Relaxed surfaces of HgBi2Ir7Rh2Sn8 (R-3m)

Miller indices refer to the conventional cell with roughly a = 4.0 Å, c = 91.4 Å. A slab's termination, or an adsorbate's site, needn't be the most stable one. Unless it was free, the lattice is the bulk crystal's, which may come from another functional.

A (10-14) slab (6 Bi, 3 Hg, 21 Ir, 6 Rh and 24 Sn atoms), relaxed in r2SCAN with the first 26 atoms held:
60
Lattice="3.9694 0 0 0 30.9963 0 0 0 26.4524" pbc="T T F"
Ir 1.985 5.581 11.081
Ir 1.985 2.784 11.499
Sn 1.985 18.499 11.467
Sn 0 9.956 11.586
Ir 0 25.671 11.553
Ir 0 22.874 11.971
Sn 1.985 12.911 12.302
Sn 0 4.357 12.423
Rh 0 20.081 12.389
Bi 1.985 27.368 12.458
Ir 0 17.277 12.808
Sn 1.985 7.318 13.139
Ir 0 14.481 13.226
Hg 0 29.98 13.226
Sn 1.985 21.645 13.314
Ir 0 11.686 13.644
Bi 1.985 1.595 13.994
Sn 0 24.606 14.03
Rh 0 8.882 14.063
Sn 1.985 16.052 14.15
Ir 0 6.089 14.481
Ir 0 3.292 14.899
Sn 0 19.007 14.867
Sn 1.985 10.464 14.985
Ir 1.985 26.179 14.953
Ir 1.985 23.382 15.371
Sn 0 23.714 7.55
Ir 1.985 25.259 8.248
Sn 0 18.061 8.404
Ir 1.985 22.335 8.55
Rh 1.985 19.636 9.022
Bi 0 26.962 9.09
Sn 0 12.463 9.195
Ir 1.985 16.733 9.43
Ir 1.985 14.042 9.834
Hg 1.985 29.553 9.818
Sn 0 21.165 9.918
Sn 0 6.878 10.034
Ir 1.985 11.157 10.278
Sn 1.985 24.072 10.584
Rh 1.985 8.432 10.681
Bi 0 1.088 10.812
Sn 0 15.548 10.769
Bi 0 27.875 15.64
Sn 0 13.415 15.684
Rh 1.985 20.531 15.771
Sn 1.985 4.891 15.868
Ir 1.985 17.806 16.174
Sn 0 22.085 16.418
Sn 0 7.798 16.535
Ir 1.985 14.921 16.618
Hg 1.985 30.406 16.635
Ir 1.985 12.23 17.023
Sn 0 16.5 17.258
Bi 0 2.001 17.362
Rh 1.985 9.327 17.431
Ir 1.985 6.628 17.903
Sn 0 10.902 18.049
Ir 1.985 3.704 18.205
Sn 0 5.249 18.903

A (0001) slab (2 Bi, 1 Hg, 7 Ir, 2 Rh and 8 Sn atoms), relaxed in r2SCAN with the first 14 atoms held:
20
Lattice="3.9694 0 0 -1.9847 3.4376 0 0 0 42.6458" pbc="T T F"
Sn 0 0 12.663
Ir 1.985 1.146 14.072
Sn 0 2.292 15.486
Rh 1.985 1.146 16.896
Sn 0 0 18.324
Ir 1.985 1.146 19.731
Sn 0 2.292 21.142
Ir 1.985 1.146 22.558
Sn 0 0 23.974
Ir 1.985 1.146 25.385
Sn 0 2.292 26.791
Rh 1.985 1.146 28.219
Sn 0 0 29.629
Ir 1.985 1.146 31.043
Hg 0 0 7.023
Bi 0 2.292 9.685
Ir 1.985 1.146 11.228
Sn 0 2.292 32.457
Ir 1.985 1.146 33.887
Bi 0 0 35.468

A (01-12) slab (6 Bi, 3 Hg, 21 Ir, 6 Rh and 24 Sn atoms), relaxed in r2SCAN with the first 22 atoms held:
60
Lattice="3.9694 0 0 0 30.7411 0 0 0 25.5186" pbc="T T F"
Sn 0 21.825 11.001
Sn 1.985 7.635 11.089
Bi 0 27.595 11.433
Sn 1.985 13.275 11.511
Ir 0 3.319 11.916
Sn 1.985 18.909 11.932
Ir 0 6.14 12.127
Rh 0 8.956 12.337
Sn 1.985 24.554 12.354
Ir 0 11.783 12.549
Ir 0 14.602 12.759
Hg 1.985 29.972 12.759
Ir 0 17.421 12.97
Sn 1.985 4.65 13.164
Rh 0 20.248 13.181
Ir 0 23.064 13.392
Sn 1.985 10.295 13.586
Ir 0 25.884 13.603
Sn 1.985 15.929 14.008
Bi 0 1.609 14.086
Sn 1.985 21.568 14.429
Sn 0 7.379 14.517
Bi 0 2.253 7.297
Sn 0 7.805 8.01
Sn 0 13.496 8.386
Ir 1.985 3.49 8.574
Ir 1.985 6.271 8.719
Sn 0 19.139 8.846
Rh 1.985 9.212 8.935
Hg 0 30.3 9.014
Ir 1.985 11.981 9.156
Sn 0 24.794 9.217
Ir 1.985 14.901 9.35
Ir 1.985 17.616 9.551
Sn 0 4.878 9.771
Rh 1.985 20.534 9.794
Ir 1.985 23.276 9.977
Sn 0 10.531 10.168
Ir 1.985 26.155 10.223
Sn 0 16.174 10.596
Bi 1.985 1.813 10.717
Bi 1.985 27.391 14.802
Sn 0 13.029 14.922
Ir 1.985 3.048 15.295
Sn 0 18.673 15.35
Ir 1.985 5.928 15.542
Rh 1.985 8.67 15.725
Sn 0 24.325 15.748
Ir 1.985 11.587 15.967
Ir 1.985 14.302 16.168
Sn 0 4.409 16.301
Ir 1.985 17.222 16.363
Hg 0 29.645 16.504
Rh 1.985 19.991 16.583
Sn 0 10.065 16.673
Ir 1.985 22.932 16.8
Ir 1.985 25.713 16.945
Sn 0 15.708 17.133
Sn 0 21.399 17.508
Bi 0 26.95 18.221

A (10-11) slab (6 Bi, 3 Hg, 21 Ir, 6 Rh and 24 Sn atoms), relaxed in r2SCAN with the first 22 atoms held:
60
Lattice="3.9694 0 0 -1.9847 30.6769 0 0 0 24.5627" pbc="T T F"
Sn 1.985 5.558 10.462
Hg 1.985 0.128 10.665
Sn 0 25.376 10.868
Sn 0 19.719 11.08
Sn 0 14.073 11.291
Sn 0 8.422 11.502
Bi 0 2.639 11.718
Ir 1.985 26.837 11.96
Ir 1.985 24.011 12.066
Rh 1.985 21.189 12.171
Ir 1.985 18.356 12.277
Ir 1.985 15.531 12.383
Ir 1.985 12.706 12.488
Rh 1.985 9.873 12.594
Ir 1.985 7.052 12.7
Ir 1.985 4.225 12.805
Bi 0 28.423 13.048
Sn 0 22.641 13.264
Sn 0 16.989 13.475
Sn 0 11.344 13.686
Sn 0 5.686 13.897
Hg 0 0.257 14.1
Hg 0 0.189 7.432
Sn 1.985 25.319 7.755
Sn 1.985 19.623 7.997
Bi 1.985 2.855 8.158
Sn 1.985 13.952 8.162
Sn 1.985 8.276 8.393
Ir 0 23.867 8.643
Ir 0 26.779 8.62
Rh 0 21.118 8.784
Ir 0 18.181 8.858
Ir 0 15.457 8.962
Ir 0 12.533 9.094
Rh 0 9.761 9.186
Ir 0 6.836 9.279
Ir 0 4.077 9.399
Bi 1.985 28.365 9.646
Sn 1.985 22.541 9.838
Sn 1.985 16.859 10.057
Sn 1.985 11.2 10.264
Sn 1.985 25.553 14.271
Sn 1.985 19.868 14.503
Sn 1.985 14.207 14.71
Sn 1.985 8.526 14.928
Bi 1.985 2.666 15.104
Ir 0 27.019 15.389
Ir 0 24.265 15.471
Rh 0 21.317 15.579
Ir 0 18.536 15.67
Ir 0 15.61 15.803
Ir 0 12.881 15.907
Rh 0 9.947 15.981
Ir 0 4.268 16.123
Ir 0 7.197 16.122
Sn 1.985 22.819 16.346
Bi 1.985 28.533 16.359
Sn 1.985 17.116 16.603
Sn 1.985 11.441 16.771
Sn 1.985 5.719 16.974

A (10-17) slab (8 Bi, 4 Hg, 28 Ir, 8 Rh and 32 Sn atoms), relaxed in r2SCAN with the first 55 atoms held:
80
Lattice="3.9694 0 0 -1.9847 31.6875 0 0 0 31.6632" pbc="T T F"
Sn 0 3.926 11.525
Ir 1.985 8.323 11.559
Sn 0 12.718 11.593
Sn 1.985 15.733 11.989
Ir 0 20.137 12.021
Bi 1.985 24.657 12.023
Rh 1.985 5.581 12.276
Hg 0 27.337 12.506
Rh 0 17.405 12.736
Ir 1.985 2.849 12.991
Sn 0 7.252 13.023
Bi 1.985 30.016 12.989
Sn 1.985 10.268 13.419
Ir 0 14.663 13.453
Sn 1.985 19.059 13.487
Ir 1.985 0.112 13.707
Sn 0 22.08 13.881
Ir 0 11.928 14.169
Sn 0 1.776 14.456
Ir 1.985 23.744 14.63
Sn 1.985 4.797 14.85
Ir 0 9.193 14.884
Sn 1.985 13.588 14.919
Sn 0 16.604 15.314
Ir 1.985 21.007 15.346
Bi 0 25.528 15.348
Rh 0 6.451 15.602
Hg 1.985 28.207 15.832
Rh 1.985 18.275 16.061
Ir 0 3.719 16.317
Sn 1.985 8.123 16.349
Bi 0 30.886 16.315
Sn 0 11.138 16.744
Ir 1.985 15.533 16.779
Sn 0 19.93 16.813
Ir 0 0.982 17.033
Sn 1.985 22.95 17.207
Ir 1.985 12.798 17.494
Sn 1.985 2.646 17.782
Ir 0 24.614 17.956
Sn 0 5.667 18.176
Ir 1.985 10.063 18.21
Sn 0 14.458 18.244
Sn 1.985 17.474 18.64
Ir 0 21.877 18.672
Bi 1.985 26.398 18.674
Rh 1.985 7.321 18.928
Hg 0 29.077 19.157
Rh 0 19.146 19.387
Bi 0 0.069 19.641
Ir 1.985 4.589 19.642
Sn 0 8.993 19.675
Sn 1.985 12.008 20.07
Ir 0 16.403 20.105
Sn 1.985 20.8 20.139
Sn 0 20.459 7.475
Ir 1.985 22.092 8.019
Ir 1.985 19.236 8.664
Bi 0 23.819 8.722
Sn 0 14.986 8.987
Hg 1.985 26.653 9.287
Rh 1.985 16.611 9.445
Ir 1.985 13.762 10.142
Sn 0 18.23 10.162
Sn 0 9.494 10.345
Sn 1.985 21.188 10.494
Ir 1.985 11.134 10.835
Ir 0 22.864 11.332
Ir 1.985 1.874 20.314
Ir 0 13.592 20.828
Sn 0 3.532 21.165
Sn 1.985 15.233 21.318
Sn 1.985 6.497 21.498
Ir 0 10.964 21.522
Rh 0 8.113 22.219
Sn 1.985 9.741 22.676
Bi 1.985 0.868 22.925
Ir 0 5.489 22.996
Ir 0 2.607 23.624
Sn 1.985 4.242 24.157

A (01-15) slab (8 Bi, 4 Hg, 28 Ir, 8 Rh and 32 Sn atoms), relaxed in r2SCAN with the first 51 atoms held:
80
Lattice="3.9694 0 0 1.9847 31.1863 0 0 0 31.5745" pbc="T T F"
Sn 1.985 5.379 11.672
Rh 1.985 18.317 11.759
Ir 3.969 0.998 12.019
Sn 3.969 13.933 12.105
Ir 1.985 21.092 12.277
Hg 3.969 28.029 12.408
Ir 3.969 3.779 12.539
Sn 1.985 10.938 12.711
Ir 1.985 23.873 12.797
Rh 3.969 6.554 13.058
Sn 3.969 19.492 13.144
Sn 1.985 2.183 13.406
Ir 3.969 9.341 13.578
Sn 1.985 16.491 13.749
Bi 1.985 30.246 13.988
Ir 3.969 12.12 14.098
Bi 3.969 25.18 14.207
Sn 1.985 7.748 14.446
Ir 3.969 14.899 14.617
Sn 1.985 22.056 14.789
Sn 3.969 4.747 15.051
Rh 3.969 17.685 15.138
Ir 1.985 0.367 15.398
Sn 1.985 13.301 15.484
Ir 3.969 20.461 15.657
Hg 1.985 27.397 15.787
Ir 1.985 3.147 15.918
Sn 3.969 10.307 16.09
Ir 3.969 23.241 16.176
Rh 1.985 5.923 16.437
Sn 1.985 18.861 16.523
Sn 3.969 1.552 16.785
Ir 1.985 8.709 16.957
Sn 3.969 15.86 17.128
Bi 3.969 29.614 17.367
Ir 1.985 11.488 17.477
Bi 1.985 24.548 17.586
Sn 3.969 7.116 17.825
Ir 1.985 14.267 17.996
Sn 3.969 21.425 18.168
Sn 1.985 4.116 18.43
Rh 1.985 17.054 18.517
Ir 1.985 30.922 18.777
Sn 3.969 12.67 18.863
Ir 1.985 19.829 19.036
Hg 3.969 26.766 19.166
Ir 3.969 2.516 19.297
Sn 1.985 9.675 19.469
Ir 1.985 22.61 19.555
Rh 3.969 5.291 19.816
Sn 3.969 18.229 19.902
Bi 3.969 0.712 7.136
Hg 1.985 29.032 8.477
Ir 1.985 1.653 8.63
Sn 3.969 5.93 8.611
Ir 1.985 4.321 9.152
Sn 3.969 11.504 9.621
Rh 1.985 7.198 9.721
Sn 3.969 2.811 10.064
Ir 1.985 9.916 10.231
Bi 3.969 30.9 10.573
Ir 1.985 12.795 10.74
Sn 3.969 17.049 10.673
Sn 3.969 8.365 11.081
Ir 1.985 15.463 11.231
Sn 3.969 22.645 11.632
Sn 1.985 0.962 19.938
Ir 3.969 8.144 20.343
Sn 1.985 15.243 20.494
Ir 3.969 10.814 20.835
Sn 1.985 6.558 20.902
Bi 3.969 23.941 20.969
Ir 3.969 13.694 21.344
Sn 1.985 20.785 21.505
Rh 3.969 16.413 21.854
Sn 1.985 12.105 21.954
Ir 3.969 19.284 22.415
Ir 3.969 21.997 22.898
Sn 1.985 17.677 22.967
Bi 1.985 22.613 24.495
